Relaxed surfaces of Ag2MgSiSeS3 (Cm)

Miller indices refer to the conventional cell with roughly a = 7.8 Å, b = 7.6 Å, c = 7.1 Å, beta = 122.8°. A slab's termination, or an adsorbate's site, needn't be the most stable one. Unless it was free, the lattice is the bulk crystal's, which may come from another functional.

A (010) slab (6 Ag, 3 Mg, 9 S, 3 Se and 3 Si atoms), relaxed in r2SCAN with the first 12 atoms held:
24
Lattice="7.0561 0 0 -2.6664 6.5596 0 0 0 25.7293" pbc="T T F"
S 2.428 0.782 10.712
Ag 0.009 0.009 10.76
Ag 2.204 3.289 11.085
S 4.622 4.062 11.132
Mg 3.453 0.069 12.865
Se 5.834 1.112 12.865
Si -1.365 3.389 12.865
S 0.628 4.16 12.865
Ag 2.204 3.289 14.644
S 4.622 4.062 14.597
Ag 0.009 0.009 14.97
S 2.428 0.782 15.017
S 2.596 0.778 7.13
Ag 0.374 0.512 7.783
Se 1.149 4.375 8.795
Si 3.414 0.077 8.891
S 5.443 0.927 8.973
Mg -0.973 3.207 9.426
Mg -0.973 3.207 16.303
Si 3.414 0.077 16.838
S 5.443 0.927 16.756
Se 1.149 4.375 16.934
Ag 0.374 0.512 17.946
S 2.596 0.778 18.599

A (010) slab (6 Ag, 3 Mg, 9 S, 3 Se and 3 Si atoms), relaxed in r2SCAN with the first 14 atoms held:
24
Lattice="7.0561 0 0 -2.6664 6.5596 0 0 0 25.7293" pbc="T T F"
S 2.596 0.778 5.88
Ag 0.374 0.512 6.533
Se 1.149 4.375 7.545
Si 3.414 0.077 7.641
S 5.443 0.927 7.723
Mg -0.973 3.207 8.176
Ag 0.009 0.009 9.51
S 2.428 0.782 9.462
Ag 2.204 3.289 9.835
S 4.622 4.062 9.882
Mg 3.453 0.069 11.615
Se 5.834 1.112 11.615
Si -1.365 3.389 11.615
S 0.628 4.16 11.615
S 4.548 4.088 13.285
Ag 0.087 0.082 13.741
Ag 1.976 3.305 13.708
S 2.51 0.788 13.782
Mg -1.057 3.264 15.016
S 5.488 0.945 15.514
Si 3.441 0.152 15.646
Se 1.015 4.43 15.875
Ag 0.425 0.646 16.731
S 2.648 0.977 17.361

A (010) slab with CO added as an adsorbate (6 Ag, 1 C, 3 Mg, 1 O, 9 S, 3 Se and 3 Si atoms), relaxed in r2SCAN with the first 14 atoms held:
26
Lattice="7.0561 0 0 -2.6664 6.5596 0 0 0 25.7293" pbc="T T F"
S 2.596 0.778 5.88
Ag 0.374 0.512 6.533
Se 1.149 4.375 7.545
Si 3.414 0.077 7.641
S 5.443 0.927 7.723
Mg -0.973 3.207 8.176
Ag 0.009 0.009 9.51
S 2.428 0.782 9.462
Ag 2.204 3.289 9.835
S 4.622 4.062 9.882
Mg 3.453 0.069 11.615
Se 5.834 1.112 11.615
Si -1.365 3.389 11.615
S 0.628 4.16 11.615
S 4.529 4.088 13.274
Ag 0.084 0.068 13.71
Ag 1.993 3.293 13.663
S 2.51 0.775 13.792
Mg -1.294 3.392 15.23
S 5.483 0.956 15.471
Si 3.462 0.118 15.631
Se 0.998 4.397 15.834
Ag 0.434 0.678 16.659
C 4.569 3.976 17.157
S 2.65 0.928 17.357
O 4.185 4.164 18.194

A (010) slab with CO added as an adsorbate (6 Ag, 1 C, 3 Mg, 1 O, 9 S, 3 Se and 3 Si atoms), relaxed in r2SCAN with the first 14 atoms held:
26
Lattice="7.0561 0 0 -2.6664 6.5596 0 0 0 25.7293" pbc="T T F"
S 2.596 0.778 5.88
Ag 0.374 0.512 6.533
Se 1.149 4.375 7.545
Si 3.414 0.077 7.641
S 5.443 0.927 7.723
Mg -0.973 3.207 8.176
Ag 0.009 0.009 9.51
S 2.428 0.782 9.462
Ag 2.204 3.289 9.835
S 4.622 4.062 9.882
Mg 3.453 0.069 11.615
Se 5.834 1.112 11.615
Si -1.365 3.389 11.615
S 0.628 4.16 11.615
S 4.574 4.092 13.308
S 2.427 0.799 13.698
Ag 2.014 3.332 13.71
Ag -0.045 0.127 13.86
Mg -0.986 3.18 14.968
Si 3.353 0.207 15.57
S 5.428 0.957 15.702
Se 0.994 4.49 15.847
Ag -2.396 6.222 16.896
S 2.275 1.033 17.119
C 3.992 4.533 17.917
O 3.66 3.859 18.757
